Relaxed structures from a DFT study of an adlayer of SiH3 on Sc/Si-terminated ScSi(010) (axes c < a < b)

They can include metastable forms and reference structures, such as a clean host or a free molecule. Learned potentials proposed many of the starting structures, and made any amorphous part.

A slab (H27Sc32Si41), relaxed in rev-vdW-DF2 with the first 32 atoms held:
100
Lattice="10.8048 0 0 -0.896 10.7675 0 0 0 25" pbc="T T F"
Sc 0.619 0.673 6
Sc 6.022 0.673 6
Sc 3.096 3.365 6
Sc 8.499 3.365 6
Sc 0.171 6.057 6
Sc 5.574 6.057 6
Sc 2.648 8.749 6
Sc 8.051 8.749 6
Si 3.321 0.673 6.562
Si 8.723 0.673 6.562
Si 0.395 3.365 6.562
Si 5.798 3.365 6.562
Si 2.873 6.057 6.562
Si 8.275 6.057 6.562
Si -0.053 8.749 6.562
Si 5.35 8.749 6.562
Si 4.559 2.019 8.182
Si 9.961 2.019 8.182
Si 1.634 4.711 8.182
Si 7.036 4.711 8.182
Si 4.111 7.403 8.182
Si 9.514 7.403 8.182
Si 1.186 10.095 8.182
Si 6.588 10.095 8.182
Sc 1.858 2.019 8.744
Sc 7.26 2.019 8.744
Sc 4.335 4.711 8.744
Sc 9.738 4.711 8.744
Sc 1.41 7.403 8.744
Sc 6.812 7.403 8.744
Sc 3.887 10.095 8.744
Sc 9.289 10.095 8.744
Sc 9.946 2.035 10.95
Sc 1.616 4.709 10.94
Sc 7.066 4.724 10.927
Sc 4.099 7.417 10.913
Sc 4.563 1.994 10.955
Sc 9.533 7.4 10.979
Sc 1.191 10.075 10.965
Sc 6.574 10.133 10.95
Si 4.309 4.679 11.441
Si 6.848 7.466 11.419
Si 1.853 2.009 11.464
Si 9.737 4.715 11.529
Si 1.416 7.381 11.547
Si 9.283 10.096 11.501
Si 7.248 2.051 11.571
Si 3.892 10.087 11.552
Si 5.592 6.091 12.803
Si 0.653 0.672 13.058
Si 6.015 0.676 13.143
Si 3.081 3.339 13.053
Si 8.496 3.418 13.142
Si 2.65 8.736 13.149
Si 8.021 8.758 13.083
Si 0.144 6.042 13.163
Sc 0.422 3.336 13.723
Sc 2.97 6.027 13.742
Sc -0.086 8.749 13.717
Sc 8.744 0.663 13.793
Sc 5.321 8.642 13.806
Sc 3.334 0.671 13.854
Sc 5.75 3.576 13.852
Sc 8.075 6.148 14.046
H 4.564 4.952 15.002
H 4.346 7.143 14.973
H 7.848 1.651 15.147
H 4.502 2.881 15.232
H 7.293 10.266 15.338
H 9.715 1.592 15.447
H 2.27 4.627 15.37
Si 5.588 6.147 15.422
H 0.92 2.648 15.726
H 8.631 5.087 15.691
H 2.666 0.478 15.762
H 4.416 0.781 15.817
H 4.446 9.008 15.786
H 8.087 7.149 15.855
Si 0.565 10.265 15.894
H 2.007 6.92 15.965
Si 9.371 8.039 16.028
Si 7.475 4.093 16.089
Si 7.348 0.567 16.247
Si 5.346 1.961 16.199
Si 0.174 1.417 16.277
Si 1.799 5.532 16.513
H 8.461 3.06 16.562
H 0.366 5.234 16.747
H 8.651 9.119 16.798
H 5.173 6.157 16.883
Si 5.169 9.511 17.035
H 10.065 7.288 17.138
H 0.959 9.816 17.289
H 8.248 0.874 17.406
H 7.015 4.7 17.393
H 4.729 2.384 17.507
H 10.575 1.891 17.641
H 5.896 8.338 17.608
H 2.666 5.256 17.69
H 4.021 9.875 17.925

A slab (H27Sc32Si41), relaxed in rev-vdW-DF2 with the first 32 atoms held:
100
Lattice="10.8048 0 0 -0.896 10.7675 0 0 0 25" pbc="T T F"
Sc 0.619 0.673 6
Sc 6.022 0.673 6
Sc 3.096 3.365 6
Sc 8.499 3.365 6
Sc 0.171 6.057 6
Sc 5.574 6.057 6
Sc 2.648 8.749 6
Sc 8.051 8.749 6
Si 3.321 0.673 6.562
Si 8.723 0.673 6.562
Si 0.395 3.365 6.562
Si 5.798 3.365 6.562
Si 2.873 6.057 6.562
Si 8.275 6.057 6.562
Si -0.053 8.749 6.562
Si 5.35 8.749 6.562
Si 4.559 2.019 8.182
Si 9.961 2.019 8.182
Si 1.634 4.711 8.182
Si 7.036 4.711 8.182
Si 4.111 7.403 8.182
Si 9.514 7.403 8.182
Si 1.186 10.095 8.182
Si 6.588 10.095 8.182
Sc 1.858 2.019 8.744
Sc 7.26 2.019 8.744
Sc 4.335 4.711 8.744
Sc 9.738 4.711 8.744
Sc 1.41 7.403 8.744
Sc 6.812 7.403 8.744
Sc 3.887 10.095 8.744
Sc 9.289 10.095 8.744
Sc 4.564 2.053 10.926
Sc 4.134 7.425 10.943
Sc 1.195 10.086 10.937
Sc 9.967 1.979 10.953
Sc 1.622 4.678 10.953
Sc 6.998 4.741 10.955
Sc 9.506 7.394 10.974
Sc 6.625 10.109 10.953
Si 7.28 2.058 11.447
Si 3.895 10.11 11.398
Si 1.857 1.988 11.455
Si 9.679 4.66 11.486
Si 1.441 7.418 11.5
Si 6.81 7.438 11.525
Si 4.328 4.736 11.558
Si 9.307 10.069 11.581
Si 6.038 0.674 12.873
Si 0.159 6.008 13.031
Si 2.757 8.806 13.021
Si 0.676 0.67 13.108
Si 3.043 3.304 13.054
Si 8.443 3.352 13.104
Si 5.556 6.172 13.132
Si 8.034 8.736 13.174
Sc 3.44 0.708 13.746
Sc 0.317 3.286 13.722
Sc 2.856 6.016 13.727
Sc 8.212 5.985 13.709
Sc 8.668 0.7 13.866
Sc 5.723 3.389 13.86
Sc 0.136 8.723 13.882
Sc 5.305 9.034 14.194
H 5.002 1.916 15.113
Si -0.342 6.328 15.284
H 3.586 6.723 15.312
H 2.166 4.934 15.355
H 4.465 10.56 15.405
H 8.612 10.62 15.401
Si 6.344 1.026 15.49
H 8.9 6.051 15.573
H -0.349 7.848 15.634
Si 2.543 8.005 15.594
H -0.204 10.019 15.61
H 2.629 0.723 15.72
H 3.828 8.865 15.742
H -0.055 3.389 15.751
H 5.971 3.765 15.84
Si 3.554 4.333 15.816
Si 10.066 1.973 15.966
Si 7.157 4.798 15.965
Si 7.426 9.682 16.088
Si 1.251 10.069 16.08
H 3.038 2.974 16.21
H 8.415 8.578 16.344
H 0.28 5.73 16.493
H 0.438 1.293 16.614
H 8.054 4.009 16.863
H 6.468 5.757 16.884
H 6.253 1.255 16.987
H 4.852 7.18 17.021
H 2.353 7.517 17.02
H 9.2 2.31 17.14
H 3.829 5.018 17.128
Si 5.604 8.433 17.32
H 7.395 10.462 17.383
H 1.198 10.1 17.571
H 4.691 9.412 17.988
H 6.683 8.049 18.289

A slab (H30Sc32Si42), relaxed in rev-vdW-DF2 with the first 32 atoms held:
104
Lattice="10.8048 0 0 -0.896 10.7675 0 0 0 25" pbc="T T F"
Sc 0.619 0.673 6
Sc 6.022 0.673 6
Sc 3.096 3.365 6
Sc 8.499 3.365 6
Sc 0.171 6.057 6
Sc 5.574 6.057 6
Sc 2.648 8.749 6
Sc 8.051 8.749 6
Si 3.321 0.673 6.562
Si 8.723 0.673 6.562
Si 0.395 3.365 6.562
Si 5.798 3.365 6.562
Si 2.873 6.057 6.562
Si 8.275 6.057 6.562
Si -0.053 8.749 6.562
Si 5.35 8.749 6.562
Si 4.559 2.019 8.182
Si 9.961 2.019 8.182
Si 1.634 4.711 8.182
Si 7.036 4.711 8.182
Si 4.111 7.403 8.182
Si 9.514 7.403 8.182
Si 1.186 10.095 8.182
Si 6.588 10.095 8.182
Sc 1.858 2.019 8.744
Sc 7.26 2.019 8.744
Sc 4.335 4.711 8.744
Sc 9.738 4.711 8.744
Sc 1.41 7.403 8.744
Sc 6.812 7.403 8.744
Sc 3.887 10.095 8.744
Sc 9.289 10.095 8.744
Sc 9.97 1.991 10.939
Sc 7.019 4.688 10.943
Sc 4.109 7.4 10.937
Sc 9.494 7.4 10.942
Sc 4.563 2.017 10.979
Sc 1.638 4.71 10.959
Sc 1.172 10.12 10.974
Sc 6.587 10.077 10.964
Si 9.699 4.663 11.409
Si 1.858 2.033 11.533
Si 7.264 1.988 11.507
Si 4.331 4.705 11.498
Si 1.415 7.434 11.461
Si 6.809 7.39 11.511
Si 3.876 10.089 11.5
Si 9.287 10.077 11.536
Si 0.119 6.04 12.881
Si 8.551 3.356 13.043
Si 6.022 0.639 13.069
Si 0.611 0.682 13.084
Si 3.141 3.374 13.099
Si 5.581 6.043 13.063
Si 8.039 8.727 13.103
Si 2.631 8.787 13.075
Sc 2.786 6.102 13.741
Sc 8.219 6.006 13.79
Sc 8.697 0.71 13.876
Sc 5.938 3.283 13.933
Sc 0.431 3.379 13.945
Sc -0.063 8.588 13.929
Sc 5.297 8.674 13.906
Sc 3.282 0.704 13.997
H 1.655 4.922 14.91
H 10.296 4.901 15.339
H 7.281 3.283 15.442
H 3.833 5.486 15.393
Si 0.574 6.055 15.425
H 2.487 7.142 15.393
H -0.688 9.958 15.399
H 5.584 1.891 15.501
H 6.587 8.491 15.474
H 8.088 10.25 15.462
H 3.686 1.941 15.575
H 5.303 4.142 15.738
H 7.996 6.572 15.735
H 0.957 8.582 15.665
H 4.251 0.351 15.754
H 0.458 2.703 15.806
Si 4.063 6.975 15.849
Si 7.078 1.743 15.923
Si 6.576 5.017 15.933
Si 6.596 10.016 15.921
Si 0.806 10.132 15.897
Si 2.312 2.506 16.037
Si 9.706 2.116 16.094
H 5.762 6.344 16.195
Si 9.269 7.364 16.198
Si 3.963 9.778 16.157
H 2.803 3.853 16.474
H 2.694 9.017 16.511
H 8.736 8.649 16.73
H 9.221 3.31 16.874
H 0.987 5.969 16.873
H 10.233 1.198 17.165
H 2.014 1.81 17.333
H 7.047 4.692 17.319
H 3.785 6.941 17.323
H 6.984 1.996 17.403
H 9.516 6.54 17.429
H 6.811 9.9 17.396
H 0.62 10.105 17.386
H 4.325 10.19 17.566

A slab (H30Sc32Si42), relaxed in rev-vdW-DF2 with the first 32 atoms held:
104
Lattice="10.8048 0 0 -0.896 10.7675 0 0 0 25" pbc="T T F"
Sc 0.619 0.673 6
Sc 6.022 0.673 6
Sc 3.096 3.365 6
Sc 8.499 3.365 6
Sc 0.171 6.057 6
Sc 5.574 6.057 6
Sc 2.648 8.749 6
Sc 8.051 8.749 6
Si 3.321 0.673 6.562
Si 8.723 0.673 6.562
Si 0.395 3.365 6.562
Si 5.798 3.365 6.562
Si 2.873 6.057 6.562
Si 8.275 6.057 6.562
Si -0.053 8.749 6.562
Si 5.35 8.749 6.562
Si 4.559 2.019 8.182
Si 9.961 2.019 8.182
Si 1.634 4.711 8.182
Si 7.036 4.711 8.182
Si 4.111 7.403 8.182
Si 9.514 7.403 8.182
Si 1.186 10.095 8.182
Si 6.588 10.095 8.182
Sc 1.858 2.019 8.744
Sc 7.26 2.019 8.744
Sc 4.335 4.711 8.744
Sc 9.738 4.711 8.744
Sc 1.41 7.403 8.744
Sc 6.812 7.403 8.744
Sc 3.887 10.095 8.744
Sc 9.289 10.095 8.744
Sc 4.092 7.398 10.938
Sc 9.479 7.411 10.947
Sc 1.168 10.103 10.94
Sc 6.569 10.091 10.945
Sc 4.589 2.018 10.97
Sc 9.989 2.04 10.954
Sc 1.647 4.707 10.965
Sc 7.042 4.695 10.965
Si 1.88 2.023 11.526
Si 7.297 2.003 11.533
Si 4.349 4.707 11.473
Si 9.737 4.712 11.465
Si 1.386 7.41 11.479
Si 6.777 7.401 11.475
Si 3.874 10.086 11.511
Si 9.269 10.116 11.495
Si 0.13 6.068 13.038
Si 7.971 8.774 13.023
Si 6.037 0.623 13.08
Si 0.598 0.671 13.081
Si 3.205 3.361 13.079
Si 8.599 3.386 13.093
Si 5.557 6.066 13.061
Si 2.613 8.745 13.064
Sc -0.104 8.75 13.715
Sc 3.277 0.642 13.819
Sc 2.808 6.076 13.771
Sc 8.176 6.078 13.791
Sc 8.746 0.728 13.892
Sc 5.976 3.273 13.937
Sc 5.261 8.722 13.939
Sc 0.582 3.37 14.012
H 1.935 4.673 14.915
H 9.267 8.026 15.011
H 8.379 10.205 15.275
H 6.739 8.581 15.446
H 3.945 1.599 15.476
H 7.367 3.406 15.5
H -0.165 4.545 15.467
H 3.805 5.497 15.466
H 2.012 6.808 15.477
H 3.779 9.825 15.503
H 5.751 1.911 15.563
H 0.611 8.644 15.603
H 5.346 4.183 15.719
H 0.574 2.5 15.849
Si 0.921 5.641 15.826
Si 7.274 1.794 15.886
Si 6.646 5 15.937
H 8.722 6.057 15.876
Si 4.227 6.913 15.941
Si 2.576 2.203 15.966
Si 1.041 10.137 15.971
Si 9.874 7.088 16.098
Si 6.877 10.029 16.071
Si 9.823 2.137 16.185
H 5.746 6.426 16.26
H 3.133 3.511 16.452
H -0.286 10.496 16.568
Si 4.59 10.04 16.802
H 9.388 3.397 16.888
H 1.415 5.223 17.182
H 1.835 9.669 17.161
H 4.989 0.574 17.331
H 10.126 1.219 17.332
H 2.286 1.509 17.28
H 3.702 6.873 17.347
H 7.224 1.982 17.38
H 6.937 4.737 17.388
H 9.483 7.771 17.37
H 7.558 9.768 17.385
H 4.231 9.005 17.817

A slab (H30Sc32Si42), relaxed in rev-vdW-DF2 with the first 32 atoms held:
104
Lattice="10.8048 0 0 -0.896 10.7675 0 0 0 25" pbc="T T F"
Sc 0.619 0.673 6
Sc 6.022 0.673 6
Sc 3.096 3.365 6
Sc 8.499 3.365 6
Sc 0.171 6.057 6
Sc 5.574 6.057 6
Sc 2.648 8.749 6
Sc 8.051 8.749 6
Si 3.321 0.673 6.562
Si 8.723 0.673 6.562
Si 0.395 3.365 6.562
Si 5.798 3.365 6.562
Si 2.873 6.057 6.562
Si 8.275 6.057 6.562
Si -0.053 8.749 6.562
Si 5.35 8.749 6.562
Si 4.559 2.019 8.182
Si 9.961 2.019 8.182
Si 1.634 4.711 8.182
Si 7.036 4.711 8.182
Si 4.111 7.403 8.182
Si 9.514 7.403 8.182
Si 1.186 10.095 8.182
Si 6.588 10.095 8.182
Sc 1.858 2.019 8.744
Sc 7.26 2.019 8.744
Sc 4.335 4.711 8.744
Sc 9.738 4.711 8.744
Sc 1.41 7.403 8.744
Sc 6.812 7.403 8.744
Sc 3.887 10.095 8.744
Sc 9.289 10.095 8.744
Sc 9.974 1.995 10.94
Sc 7.024 4.691 10.946
Sc 4.111 7.405 10.934
Sc 9.493 7.404 10.946
Sc 4.566 2.023 10.979
Sc 1.643 4.708 10.962
Sc 1.163 10.116 10.952
Sc 6.586 10.08 10.968
Si 9.707 4.67 11.409
Si 1.864 2.028 11.544
Si 7.27 1.989 11.526
Si 4.337 4.707 11.492
Si 1.407 7.432 11.457
Si 6.811 7.4 11.511
Si 3.876 10.099 11.493
Si 9.281 10.079 11.539
Si 0.125 6.04 12.895
Si 8.569 3.364 13.05
Si 2.62 8.781 13.037
Si 6.011 0.632 13.094
Si 0.6 0.673 13.09
Si 3.161 3.376 13.105
Si 5.58 6.056 13.057
Si 8.035 8.736 13.117
Sc 2.786 6.117 13.739
Sc 8.221 6.025 13.779
Sc 3.261 0.678 13.933
Sc 8.693 0.724 13.897
Sc 5.962 3.302 13.933
Sc 0.471 3.39 13.942
Sc -0.047 8.588 13.948
Sc 5.282 8.695 13.877
H 1.686 4.91 14.93
H 7.347 3.356 15.422
H 10.325 4.923 15.354
H 3.867 5.513 15.362
H 2.459 7.106 15.425
H 8.083 10.274 15.437
H 5.649 1.932 15.51
Si 0.624 6.054 15.462
H 6.516 8.607 15.49
H -0.665 9.935 15.481
H 3.778 1.748 15.58
H 5.338 4.169 15.742
H 8.039 6.572 15.723
H 1.117 8.674 15.669
H 2.929 10.233 15.662
H 0.497 2.692 15.802
Si 7.153 1.83 15.926
Si 6.598 5.064 15.927
Si 4.066 6.978 15.866
Si 0.825 10.197 15.887
Si 2.427 2.418 15.994
Si 6.552 10.105 15.98
Si 9.781 2.11 16.114
H 5.777 6.39 16.194
Si 9.297 7.389 16.194
H 2.985 3.761 16.364
Si 4.152 10.132 16.617
H 8.714 8.648 16.74
H 9.321 3.297 16.922
H 1.02 5.944 16.912
H 10.305 1.164 17.161
H 2.1 1.822 17.333
H 7.077 4.743 17.311
H 3.757 6.849 17.326
H 4.928 0.645 17.386
H 7.071 2.096 17.402
H 9.545 6.557 17.421
H 6.911 9.933 17.431
H 0.792 10.177 17.385
H 3.686 9.104 17.603
